Relaxed point defects in BN (F-43m)

Each is one defect in a periodic cell, named by the atoms that it adds and removes. Nearby atoms may have rearranged, and its site needn't be the most stable one. Unless it was free, the lattice is the bulk crystal's, which may come from another functional.

Pd in place of one B atom (B63N64Pd, charge -1, atomic moments summing to 1.7 μB), loosely relaxed in r2SCAN:
128
Lattice="-7.2195 0 7.2195 0 7.2195 7.2195 -7.2195 7.2195 0" pbc="T T T"
B -1.804 3.614 1.809
N -2.708 2.704 2.71
N -4.512 4.511 2.709
N -6.319 6.32 2.705
N -8.12 8.119 2.704
B -3.61 3.609 3.614
B -5.417 5.418 3.609
B -1.799 5.422 3.621
B -7.22 7.219 3.604
B -9.02 9.02 3.61
N -4.513 2.703 4.516
N -6.315 4.515 4.511
N -2.705 4.512 4.516
N -8.122 6.317 4.511
N -4.514 6.316 4.512
N -9.926 8.121 4.511
N -6.318 8.121 4.511
N -8.122 9.925 4.512
B -5.417 3.611 5.418
B -7.22 5.414 5.414
B -3.608 5.421 5.419
B -9.025 7.218 5.415
B -5.414 7.22 5.415
B -10.83 9.017 5.421
B -7.219 9.024 5.415
B -9.019 10.828 5.42
N -6.321 2.714 6.319
N -8.122 4.516 6.317
N -4.512 4.515 6.315
N -9.924 6.315 6.316
N -6.317 6.317 6.317
N -2.711 6.323 6.321
N -11.73 8.115 6.321
N -8.121 8.12 6.318
N -4.515 8.123 6.317
N -9.926 9.925 6.316
N -6.315 9.922 6.315
N -8.115 11.724 6.321
B -7.223 3.607 7.224
B -9.026 5.413 7.223
B -5.414 5.414 7.222
B -10.831 7.216 7.223
B -7.219 7.218 7.222
B -3.607 7.224 7.225
B -9.025 9.024 7.222
B -5.413 9.025 7.223
B -12.608 9.053 7.247
B -10.831 10.828 7.222
B -7.215 10.827 7.224
B -9.051 12.604 7.247
N -8.126 2.719 8.124
N -9.925 4.515 8.128
N -6.318 4.516 8.122
N -11.723 6.316 8.122
N -8.121 6.317 8.123
N -4.514 6.317 8.123
N -9.924 8.121 8.123
N -6.318 8.12 8.123
N -2.714 8.123 8.123
N -8.123 9.922 8.124
N -4.514 9.925 8.127
N -11.704 9.955 8.123
N -9.956 11.701 8.122
N -6.315 11.719 8.122
N -13.363 8.297 8.3
N -8.292 13.359 8.298
B -5.411 3.617 9.029
B -10.827 5.418 9.027
B -7.22 5.415 9.031
B -12.607 7.244 9.048
B -9.024 7.219 9.03
B -5.414 7.219 9.03
B -10.823 9.028 9.029
B -7.218 9.023 9.03
B -3.613 9.02 9.025
B -14.415 9.053 9.048
B -9.029 10.822 9.03
B -5.417 10.825 9.027
B -10.835 12.629 9.029
B -7.242 12.605 9.049
B -9.049 14.413 9.047
N -8.123 4.516 9.931
N -9.924 6.316 9.93
N -6.316 6.316 9.928
N -8.122 8.122 9.927
N -4.515 8.122 9.932
N -9.929 9.927 9.923
N -6.316 9.923 9.931
N -11.73 11.73 9.923
N -11.703 8.124 9.952
N -13.534 9.954 9.951
N -8.122 11.701 9.952
N -9.954 13.534 9.951
B -10.833 7.225 10.828
B -7.219 7.22 10.841
B -12.63 9.027 10.834
B -9.032 9.032 10.821
B -5.422 9.017 10.84
B -14.433 10.825 10.826
B -10.829 10.829 10.827
B -7.225 10.832 10.829
B -12.627 12.624 10.822
B -9.027 12.629 10.833
B -10.826 14.431 10.829
N -8.114 6.325 11.74
N -9.966 8.129 11.692
N -6.324 8.114 11.742
N -11.731 9.925 11.724
N -8.129 9.966 11.693
N -13.53 11.69 11.693
N -9.926 11.733 11.725
N -11.693 13.528 11.694
B -9.066 7.268 12.61
B -10.841 9.035 12.631
B -7.268 9.068 12.611
B -12.621 10.816 12.629
B -9.035 10.841 12.631
B -14.392 12.59 12.61
B -10.819 12.621 12.631
B -12.593 14.389 12.612
N -8.365 8.369 13.347
N -13.294 13.287 13.349
N -9.974 9.974 13.535
N -11.685 11.682 13.537
Pd -7.223 7.222 14.347
B -9.069 9.072 14.412
B -10.828 10.828 14.435
B -12.588 12.586 14.414

Pd in place of one B atom (B63N64Pd, charge +1), loosely relaxed in r2SCAN:
128
Lattice="-7.2195 0 7.2195 0 7.2195 7.2195 -7.2195 7.2195 0" pbc="T T T"
B -1.896 1.898 0.004
B -3.61 3.609 0.009
B -5.323 5.32 0.004
B -1.833 0.011 1.824
B -3.624 1.808 1.822
B -0.011 1.836 1.824
B -5.411 3.595 1.823
B -1.809 3.624 1.823
B -7.207 5.382 1.825
B -3.597 5.41 1.822
B -5.386 7.208 1.824
N -2.711 2.709 2.716
N -4.508 4.508 2.716
N -6.317 6.317 2.699
N -8.122 8.122 2.698
B -5.416 1.803 3.632
B -1.807 1.807 3.614
B -7.217 3.619 3.605
B -3.609 3.609 3.621
B -9.022 5.416 3.609
B -5.412 5.411 3.612
B -1.804 5.415 3.631
B -10.819 7.221 3.605
B -7.22 7.219 3.609
B -3.619 7.216 3.606
B -5.418 9.022 3.608
B -7.221 10.818 3.604
N -4.514 2.704 4.523
N -6.318 4.517 4.512
N -2.705 4.514 4.524
N -8.12 6.318 4.507
N -4.517 6.317 4.511
N -9.923 8.121 4.512
N -6.318 8.12 4.507
N -8.121 9.921 4.512
B -7.27 1.89 5.389
B -9.041 3.634 5.411
B -5.416 3.617 5.415
B -10.804 5.396 5.412
B -7.22 5.419 5.417
B -3.617 5.417 5.416
B -12.552 7.168 5.391
B -9.021 7.217 5.416
B -5.418 7.22 5.417
B -1.887 7.27 5.391
B -10.822 9.022 5.416
B -7.218 9.019 5.417
B -3.635 9.042 5.412
B -9.022 10.82 5.415
B -5.397 10.804 5.411
B -7.169 12.548 5.389
N -6.329 2.718 6.322
N -8.126 4.518 6.317
N -4.514 4.515 6.316
N -9.921 6.312 6.318
N -6.318 6.319 6.318
N -2.715 6.329 6.323
N -11.724 8.109 6.323
N -8.121 8.119 6.318
N -4.518 8.125 6.318
N -9.923 9.923 6.317
N -6.313 9.921 6.316
N -8.11 11.72 6.322
B -5.385 1.837 7.216
B -7.23 3.625 7.23
B -3.609 3.609 7.209
B -9.023 5.415 7.229
B -5.418 5.419 7.223
B -1.834 5.382 7.216
B -10.816 7.209 7.229
B -7.22 7.219 7.225
B -3.623 7.23 7.23
B -9.02 9.018 7.224
B -5.416 9.023 7.229
B -7.209 10.813 7.229
N -8.136 2.727 8.129
N -9.925 4.514 8.135
N -6.32 4.517 8.125
N -11.714 6.303 8.128
N -8.121 6.318 8.128
N -4.517 6.32 8.125
N -9.922 8.117 8.126
N -6.317 8.12 8.128
N -2.724 8.135 8.128
N -11.717 9.942 8.121
N -8.119 9.921 8.126
N -4.515 9.924 8.135
N -9.941 11.716 8.121
N -6.303 11.71 8.128
N -13.428 8.235 8.233
N -8.229 13.422 8.234
B -5.416 3.618 9.023
B -7.222 5.42 9.033
B -3.618 5.415 9.022
B -9.019 7.217 9.034
B -5.419 7.221 9.034
B -10.821 9.023 9.022
B -7.218 9.017 9.033
B -9.023 10.82 9.023
N -8.121 4.52 9.942
N -9.919 6.317 9.941
N -6.317 6.316 9.938
N -11.721 8.123 9.93
N -8.122 8.121 9.939
N -4.52 8.121 9.943
N -13.537 9.936 9.929
N -9.93 9.929 9.917
N -6.318 9.917 9.941
N -11.729 11.728 9.916
N -8.122 11.721 9.93
N -9.936 13.534 9.929
B -7.22 7.218 10.846
B -9.035 9.036 10.814
B -10.829 10.829 10.822
B -12.623 12.621 10.814
N -9.968 8.139 11.698
N -11.736 9.921 11.716
N -8.137 9.969 11.696
N -13.521 11.688 11.696
N -9.922 11.736 11.717
N -11.69 13.518 11.697
N -8.104 6.333 11.774
N -6.335 8.104 11.774
N -8.397 8.404 13.406
N -13.262 13.254 13.406
N -9.984 9.984 13.535
N -11.674 11.673 13.535
Pd -7.219 7.219 14.203

Pd in place of one B atom (B63N64Pd, charge +3), loosely relaxed in r2SCAN:
128
Lattice="-7.2195 0 7.2195 0 7.2195 7.2195 -7.2195 7.2195 0" pbc="T T T"
B -1.865 1.863 0.006
B -3.612 3.611 0.011
B -5.361 5.359 0.006
Pd -7.219 7.217 0.051
B -3.621 1.814 1.811
B -5.409 3.6 1.811
B -1.815 3.618 1.812
B -3.603 5.405 1.812
B -1.874 0.01 1.863
B -0.009 1.872 1.863
B -5.351 7.208 1.861
N -2.711 2.707 2.704
N -4.516 4.512 2.704
N -6.325 6.321 2.7
N -8.119 8.117 2.7
B -3.616 0.021 3.615
B -5.408 1.813 3.598
B -1.815 1.814 3.615
B -7.204 3.606 3.614
B -3.613 3.61 3.607
B -0.022 3.613 3.612
B -9.03 5.411 3.633
B -5.409 5.406 3.617
B -1.816 5.405 3.598
B -7.221 7.22 3.623
B -3.609 7.199 3.612
B -5.413 9.028 3.631
N -4.514 2.709 4.507
N -6.317 4.513 4.51
N -2.711 4.51 4.508
N -8.124 6.317 4.51
N -4.516 6.315 4.51
N -9.928 8.126 4.509
N -6.319 8.123 4.51
N -8.127 9.925 4.51
B -5.367 0.022 5.359
B -3.603 1.814 5.403
B -7.205 1.855 5.358
B -9.029 3.625 5.418
B -5.408 3.62 5.404
B -1.815 3.6 5.403
B -10.815 5.411 5.417
B -7.219 5.418 5.418
B -3.622 5.405 5.402
B -0.02 5.363 5.357
B -9.024 7.222 5.417
B -5.421 7.218 5.418
B -1.859 7.198 5.357
B -7.225 9.02 5.419
B -3.628 9.026 5.417
B -5.414 10.815 5.417
N -6.319 2.709 6.315
N -8.122 4.512 6.316
N -4.514 4.513 6.312
N -9.928 6.318 6.316
N -6.318 6.316 6.314
N -2.713 6.316 6.315
N -11.73 8.122 6.314
N -8.125 8.122 6.315
N -4.515 8.121 6.316
N -9.929 9.927 6.31
N -6.32 9.927 6.314
N -8.124 11.73 6.315
B -5.357 1.864 7.194
B -7.22 3.626 7.219
B -3.613 3.608 7.191
B -9.023 5.418 7.222
B -5.421 5.418 7.218
B -1.868 5.354 7.195
B -10.815 7.221 7.219
B -7.222 7.219 7.219
B -3.628 7.218 7.219
B -9.023 9.021 7.216
B -5.422 9.021 7.221
B -7.223 10.813 7.218
N -8.12 2.706 8.116
N -9.928 4.512 8.122
N -6.318 4.513 8.122
N -11.733 6.32 8.117
N -8.125 6.317 8.12
N -4.515 6.315 8.121
N -9.927 8.122 8.12
N -6.32 8.122 8.12
N -2.709 8.118 8.116
N -8.125 9.926 8.12
N -4.515 9.926 8.12
N -11.707 9.952 8.137
N -9.957 11.703 8.137
N -6.325 11.732 8.117
N -13.348 8.311 8.292
N -8.318 13.347 8.292
B -5.415 3.631 9.03
B -7.225 5.419 9.02
B -3.635 5.412 9.03
B -9.022 7.216 9.021
B -5.422 7.222 9.02
B -10.807 9.026 9.03
B -7.219 9.02 9.02
B -9.028 10.806 9.03
B -7.215 12.568 9.082
N -8.126 4.512 9.923
N -9.929 6.314 9.924
N -6.319 6.316 9.925
N -8.123 8.121 9.925
N -4.514 8.123 9.923
N -9.928 9.927 9.931
N -6.318 9.926 9.924
N -11.737 11.734 9.93
N -11.705 8.134 9.953
N -13.527 9.956 9.955
N -8.136 11.702 9.954
N -9.96 13.524 9.955
B -5.418 5.414 10.816
B -7.221 7.218 10.812
B -9.026 9.024 10.814
B -10.834 10.829 10.833
N -8.124 6.317 11.726
N -9.948 8.132 11.712
N -6.32 8.123 11.726
N -11.733 9.928 11.735
N -8.134 9.944 11.713
N -13.531 11.713 11.712
N -9.931 11.728 11.734
N -11.716 13.526 11.714
N -8.277 8.269 13.372
N -13.389 13.389 13.372
N -9.95 9.947 13.531
N -11.715 11.713 13.532

Pd in place of one B atom (B63N64Pd, charge -3), loosely relaxed in r2SCAN:
128
Lattice="-7.2195 0 7.2195 0 7.2195 7.2195 -7.2195 7.2195 0" pbc="T T T"
N -2.707 2.704 2.705
N -4.514 4.512 2.704
N -6.319 6.319 2.717
N -8.12 8.12 2.717
B -3.61 3.609 3.61
B -5.423 5.422 3.607
B -7.22 7.219 3.601
B -9.016 9.015 3.608
N -4.513 2.705 4.512
N -6.316 4.513 4.512
N -2.706 4.512 4.512
N -8.123 6.316 4.514
N -4.514 6.315 4.512
N -9.925 8.122 4.512
N -6.316 8.123 4.514
N -8.122 9.925 4.512
B -5.422 3.607 5.423
B -7.222 5.411 5.412
B -3.606 5.423 5.424
B -9.028 7.217 5.413
B -5.411 7.222 5.412
B -10.831 9.015 5.424
B -7.217 9.028 5.412
B -9.016 10.831 5.424
N -6.317 2.72 6.317
N -8.122 4.514 6.315
N -4.512 4.513 6.315
N -9.925 6.315 6.315
N -6.317 6.317 6.316
N -2.72 6.318 6.319
N -11.719 8.121 6.319
N -8.121 8.121 6.317
N -4.515 8.123 6.315
N -9.926 9.925 6.315
N -6.315 9.924 6.314
N -8.12 11.717 6.318
B -7.218 3.599 7.221
B -9.028 5.41 7.217
B -5.411 5.411 7.223
B -10.838 7.22 7.221
B -7.219 7.218 7.22
B -3.601 7.219 7.22
B -9.028 9.027 7.223
B -5.411 9.028 7.218
B -10.829 10.829 7.231
B -7.219 10.837 7.221
B -12.629 9.03 7.258
B -9.029 12.627 7.257
N -8.119 2.719 8.12
N -9.925 4.513 8.122
N -6.315 4.515 8.123
N -11.721 6.319 8.118
N -8.121 6.317 8.12
N -4.515 6.315 8.122
N -9.924 8.123 8.123
N -6.318 8.12 8.12
N -2.718 8.118 8.119
N -8.124 9.923 8.123
N -4.513 9.926 8.121
N -11.694 9.963 8.121
N -9.963 11.695 8.122
N -6.319 11.72 8.119
N -13.315 8.344 8.349
N -8.344 13.312 8.349
B -9.017 3.607 9.017
B -10.831 5.423 9.017
B -7.216 5.411 9.029
B -9.027 7.221 9.028
B -5.411 7.216 9.028
B -12.628 7.255 9.031
B -14.403 9.028 9.031
B -10.83 9.031 9.033
B -7.222 9.027 9.028
B -3.608 9.015 9.016
B -12.627 10.828 9.033
B -9.032 10.828 9.034
B -5.424 10.83 9.017
B -10.829 12.626 9.034
B -7.256 12.628 9.031
B -9.029 14.401 9.032
N -8.123 4.513 9.924
N -9.925 6.316 9.924
N -6.315 6.315 9.924
N -8.124 8.124 9.923
N -4.513 8.122 9.925
N -9.928 9.927 9.927
N -6.317 9.925 9.925
N -11.731 11.73 9.926
N -11.693 8.122 9.965
N -13.536 9.965 9.964
N -8.123 11.692 9.965
N -9.965 13.535 9.964
B -9.015 5.423 10.832
B -10.83 7.232 10.831
B -7.22 7.219 10.838
B -12.627 9.032 10.83
B -9.032 9.032 10.831
B -5.423 9.015 10.832
B -14.425 10.828 10.83
B -10.83 10.829 10.831
B -7.234 10.829 10.832
B -12.626 12.625 10.83
B -9.031 12.626 10.83
B -10.829 14.424 10.831
N -8.12 6.319 11.718
N -9.965 8.122 11.693
N -6.319 8.119 11.717
N -11.731 9.926 11.73
N -8.122 9.964 11.694
N -13.537 11.693 11.693
N -9.927 11.73 11.729
N -11.694 13.536 11.693
B -9.03 7.256 12.63
B -10.829 9.032 12.628
B -7.255 9.029 12.632
B -12.625 10.829 12.627
B -9.032 10.829 12.628
B -14.403 12.628 12.631
B -10.829 12.625 12.628
B -12.628 14.402 12.631
N -8.352 8.353 13.31
N -13.307 13.305 13.31
N -9.965 9.965 13.535
N -11.691 11.691 13.536
Pd -7.219 7.218 14.422
B -9.027 9.028 14.405
B -10.828 10.828 14.423
B -12.631 12.629 14.404

Pd in place of one B atom (B63N64Pd, charge -2, atomic moments summing to 0.9 μB), relaxed in r2SCAN:
128
Lattice="-7.2195 0 7.2195 0 7.2195 7.2195 -7.2195 7.2195 0" pbc="T T T"
N -2.707 2.706 2.707
N -4.513 4.512 2.707
N -6.318 6.317 2.723
N -8.121 8.12 2.723
B -3.61 3.609 3.612
B -5.418 5.418 3.614
B -7.219 7.219 3.611
B -9.021 9.02 3.614
N -4.514 2.705 4.514
N -6.316 4.512 4.516
N -2.706 4.513 4.514
N -8.124 6.314 4.515
N -4.511 6.316 4.516
N -9.928 8.122 4.516
N -6.315 8.123 4.515
N -8.123 9.926 4.516
B -5.42 3.605 5.424
B -7.221 5.411 5.416
B -3.604 5.42 5.424
B -9.028 7.217 5.416
B -5.411 7.221 5.416
B -10.835 9.017 5.424
B -7.218 9.026 5.416
B -9.018 10.832 5.424
N -6.322 2.712 6.322
N -8.124 4.513 6.314
N -4.512 4.513 6.319
N -9.926 6.314 6.315
N -6.317 6.317 6.318
N -2.708 6.322 6.322
N -11.73 8.115 6.322
N -8.122 8.121 6.318
N -4.513 8.124 6.315
N -9.927 9.925 6.319
N -6.314 9.925 6.314
N -8.117 11.726 6.321
B -7.222 3.604 7.222
B -9.028 5.412 7.22
B -5.412 5.413 7.224
B -10.837 7.216 7.222
B -7.219 7.219 7.221
B -3.602 7.221 7.222
B -9.026 9.025 7.224
B -5.411 9.026 7.219
B -10.829 10.829 7.231
B -7.217 10.834 7.222
B -12.622 9.04 7.26
B -9.036 12.618 7.26
N -8.12 2.717 8.118
N -9.926 4.513 8.121
N -6.315 4.514 8.123
N -11.725 6.319 8.117
N -8.122 6.317 8.12
N -4.513 6.315 8.123
N -9.925 8.123 8.123
N -6.317 8.121 8.12
N -2.714 8.119 8.117
N -8.124 9.924 8.123
N -4.512 9.925 8.121
N -11.703 9.955 8.126
N -9.955 11.703 8.126
N -6.319 11.721 8.118
N -13.354 8.314 8.342
N -8.304 13.344 8.341
B -9.02 3.608 9.018
B -10.832 5.419 9.018
B -7.219 5.412 9.027
B -12.621 7.246 9.048
B -9.027 7.22 9.027
B -5.412 7.218 9.027
B -14.413 9.042 9.048
B -10.826 9.028 9.035
B -7.22 9.026 9.027
B -3.607 9.019 9.018
B -12.631 10.833 9.035
B -9.028 10.825 9.035
B -5.419 10.829 9.018
B -10.832 12.63 9.035
B -7.245 12.616 9.048
B -9.038 14.411 9.048
N -8.123 4.512 9.924
N -9.927 6.316 9.924
N -6.314 6.314 9.922
N -8.125 8.124 9.922
N -4.512 8.122 9.924
N -9.928 9.927 9.925
N -6.315 9.925 9.924
N -11.73 11.73 9.925
N -11.699 8.121 9.959
N -13.538 9.961 9.96
N -8.12 11.697 9.96
N -9.959 13.536 9.959
B -9.018 5.42 10.831
B -10.831 7.228 10.829
B -7.22 7.219 10.833
B -12.628 9.031 10.834
B -9.032 9.033 10.825
B -5.42 9.017 10.831
B -14.429 10.827 10.829
B -10.829 10.829 10.83
B -7.229 10.831 10.829
B -12.626 12.624 10.825
B -9.031 12.626 10.834
B -10.827 14.429 10.829
N -8.119 6.319 11.717
N -9.966 8.123 11.69
N -6.32 8.118 11.717
N -11.731 9.926 11.728
N -8.122 9.967 11.688
N -13.537 11.69 11.688
N -9.927 11.731 11.728
N -11.692 13.534 11.691
B -9.042 7.264 12.608
B -10.832 9.033 12.628
B -7.263 9.046 12.608
B -12.625 10.825 12.627
B -9.033 10.832 12.627
B -14.396 12.612 12.608
B -10.826 12.624 12.628
B -12.616 14.393 12.608
N -8.34 8.349 13.307
N -13.318 13.308 13.307
N -9.965 9.965 13.535
N -11.693 11.692 13.535
Pd -7.219 7.219 14.418
B -9.033 9.037 14.398
B -10.829 10.829 14.425
B -12.625 12.62 14.398

Pd in place of one B atom (B63N64Pd, charge +2, atomic moments summing to 0.9 μB), loosely relaxed in r2SCAN:
128
Lattice="-7.2195 0 7.2195 0 7.2195 7.2195 -7.2195 7.2195 0" pbc="T T T"
B -1.873 1.873 0.001
B -3.609 3.609 0.007
B -5.346 5.345 0.001
B -1.855 0.01 1.85
B -3.62 1.811 1.815
B -5.409 3.599 1.815
B -1.811 3.619 1.815
B -3.599 5.407 1.815
B -5.364 7.209 1.85
B -0.008 1.857 1.85
B -7.211 5.361 1.851
N -2.708 2.708 2.709
N -4.511 4.51 2.709
N -6.319 6.318 2.702
N -8.119 8.119 2.703
B -3.607 0.011 3.61
B -5.411 1.809 3.611
B -1.811 1.811 3.617
B -7.21 3.612 3.61
B -3.61 3.609 3.613
B -0.01 3.607 3.609
B -9.026 5.412 3.624
B -5.409 5.407 3.617
B -1.809 5.41 3.611
B -7.219 7.219 3.619
B -3.612 7.207 3.61
B -5.413 9.026 3.624
N -4.512 2.706 4.515
N -6.316 4.513 4.511
N -2.707 4.511 4.515
N -8.122 6.317 4.51
N -4.514 6.315 4.511
N -9.925 8.123 4.511
N -6.317 8.121 4.51
N -8.123 9.925 4.511
B -3.601 1.809 5.41
B -7.229 1.866 5.367
B -9.032 3.628 5.413
B -5.41 3.618 5.41
B -1.809 3.6 5.41
B -10.811 5.406 5.414
B -7.218 5.417 5.418
B -3.618 5.41 5.409
B -12.574 7.211 5.368
B -9.021 7.22 5.418
B -5.417 7.218 5.418
B -1.865 7.227 5.368
B -7.22 9.021 5.418
B -3.629 9.031 5.414
B -5.407 10.81 5.413
B -7.21 12.572 5.367
N -6.322 2.71 6.318
N -8.123 4.514 6.316
N -4.513 4.513 6.314
N -9.925 6.315 6.316
N -6.317 6.318 6.316
N -2.71 6.321 6.319
N -11.729 8.117 6.319
N -8.121 8.12 6.316
N -4.514 8.122 6.317
N -9.926 9.925 6.315
N -6.316 9.924 6.316
N -8.117 11.727 6.318
B -5.365 1.854 7.206
B -7.222 3.624 7.223
B -3.61 3.609 7.201
B -9.022 5.417 7.225
B -5.419 5.418 7.219
B -1.853 5.364 7.206
B -10.815 7.216 7.223
B -7.22 7.219 7.222
B -3.624 7.222 7.223
B -9.02 9.019 7.219
B -5.417 9.021 7.225
B -7.216 10.814 7.223
N -8.124 2.714 8.12
N -9.926 4.512 8.126
N -6.317 4.514 8.123
N -11.725 6.314 8.121
N -8.122 6.316 8.123
N -4.514 6.317 8.122
N -9.925 8.121 8.123
N -6.317 8.121 8.123
N -2.714 8.124 8.12
N -11.709 9.949 8.131
N -8.122 9.924 8.122
N -4.513 9.926 8.125
N -9.949 11.709 8.13
N -6.314 11.724 8.121
N -13.378 8.281 8.277
N -8.281 13.376 8.278
B -5.414 3.626 9.028
B -7.222 5.418 9.026
B -3.626 5.413 9.027
B -9.02 7.216 9.026
B -5.418 7.222 9.026
B -10.812 9.024 9.028
B -7.217 9.019 9.026
B -9.025 10.812 9.028
N -8.123 4.515 9.931
N -9.924 6.316 9.931
N -6.316 6.317 9.929
N -11.71 8.129 9.945
N -8.122 8.121 9.929
N -4.514 8.123 9.931
N -13.53 9.947 9.945
N -9.927 9.927 9.924
N -6.317 9.923 9.931
N -11.732 11.731 9.923
N -8.128 11.71 9.945
N -9.948 13.528 9.945
B -5.41 5.408 10.814
B -7.219 7.219 10.826
B -9.029 9.029 10.813
B -10.83 10.829 10.827
N -8.115 6.323 11.744
N -9.955 8.134 11.705
N -6.324 8.115 11.744
N -11.732 9.926 11.727
N -8.133 9.955 11.704
N -13.526 11.702 11.704
N -9.927 11.731 11.727
N -11.703 13.524 11.704
N -8.33 8.331 13.376
N -13.329 13.326 13.376
N -9.961 9.961 13.531
N -11.697 11.696 13.532
Pd -7.219 7.219 14.398

Mg in place of one B atom (B63MgN64, charge -1), loosely relaxed in r2SCAN:
128
Lattice="-7.2195 0 7.2195 0 7.2195 7.2195 -7.2195 7.2195 0" pbc="T T T"
Mg -7.22 7.219 0.003
N -2.707 2.706 2.705
N -4.512 4.514 2.704
N -6.32 6.319 2.708
N -8.118 8.118 2.708
B -3.61 3.61 3.61
B -5.417 5.417 3.608
B -7.22 7.218 3.606
B -9.02 9.021 3.607
N -4.512 2.706 4.512
N -6.316 4.512 4.512
N -2.707 4.514 4.511
N -8.124 6.315 4.514
N -4.512 6.315 4.512
N -9.925 8.122 4.511
N -6.316 8.121 4.512
N -8.123 9.926 4.512
B -5.418 3.606 5.418
B -7.219 5.413 5.414
B -3.608 5.417 5.419
B -9.025 7.22 5.415
B -5.413 7.219 5.414
B -10.832 9.019 5.419
B -7.218 9.026 5.413
B -9.023 10.83 5.417
N -6.321 2.71 6.32
N -8.123 4.514 6.315
N -4.513 4.511 6.315
N -9.925 6.314 6.314
N -6.318 6.318 6.316
N -2.709 6.319 6.319
N -11.729 8.118 6.321
N -8.12 8.122 6.316
N -4.514 8.122 6.316
N -9.926 9.924 6.315
N -6.316 9.926 6.315
N -8.12 11.727 6.318
B -7.219 3.607 7.221
B -9.026 5.413 7.22
B -5.413 5.413 7.22
B -10.831 7.219 7.22
B -7.22 7.219 7.221
B -3.606 7.218 7.221
B -9.025 9.024 7.221
B -5.413 9.026 7.22
B -10.829 10.828 7.227
B -7.219 10.833 7.221
B -12.615 9.044 7.255
B -9.043 12.613 7.254
N -8.118 2.709 8.117
N -9.927 4.512 8.122
N -6.315 4.515 8.123
N -11.73 6.32 8.117
N -8.121 6.316 8.12
N -4.515 6.314 8.123
N -9.925 8.123 8.123
N -6.317 8.122 8.12
N -2.709 8.116 8.118
N -8.123 9.925 8.122
N -4.512 9.926 8.122
N -11.706 9.951 8.121
N -9.951 11.706 8.12
N -6.319 11.728 8.12
N -13.397 8.261 8.261
N -8.263 13.397 8.261
B -9.021 3.606 9.021
B -10.831 5.419 9.021
B -7.219 5.413 9.027
B -9.025 7.219 9.025
B -5.414 7.22 9.026
B -12.614 7.254 9.045
B -14.403 9.044 9.045
B -10.825 9.03 9.031
B -7.22 9.024 9.026
B -3.607 9.02 9.021
B -12.629 10.833 9.03
B -9.03 10.825 9.031
B -5.417 10.83 9.023
B -10.832 12.628 9.029
B -7.256 12.615 9.044
B -9.045 14.402 9.047
N -8.122 4.511 9.924
N -9.926 6.317 9.926
N -6.314 6.315 9.925
N -8.124 8.123 9.925
N -4.513 8.123 9.925
N -9.927 9.927 9.927
N -6.318 9.925 9.925
N -11.731 11.732 9.925
N -11.707 8.122 9.951
N -13.535 9.952 9.951
N -8.12 11.705 9.951
N -9.954 13.535 9.953
B -9.02 5.417 10.831
B -10.83 7.227 10.83
B -7.22 7.218 10.833
B -12.629 9.029 10.836
B -9.029 9.029 10.826
B -5.417 9.021 10.832
B -14.431 10.828 10.83
B -10.83 10.83 10.83
B -7.227 10.828 10.832
B -12.629 12.627 10.827
B -9.028 12.628 10.834
B -10.83 14.433 10.831
N -8.12 6.319 11.728
N -9.95 8.121 11.706
N -6.32 8.118 11.726
N -11.73 9.927 11.731
N -8.122 9.95 11.708
N -13.538 11.707 11.708
N -9.927 11.732 11.73
N -11.707 13.535 11.706
B -9.043 7.255 12.616
B -10.834 9.027 12.63
B -7.253 9.042 12.616
B -12.629 10.825 12.629
B -9.029 10.834 12.629
B -14.404 12.615 12.617
B -10.826 12.628 12.63
B -12.614 14.404 12.615
N -8.262 8.263 13.396
N -13.396 13.397 13.395
N -9.951 9.951 13.532
N -11.707 11.705 13.536
B -9.045 9.044 14.405
B -10.828 10.828 14.432
B -12.616 12.614 14.404
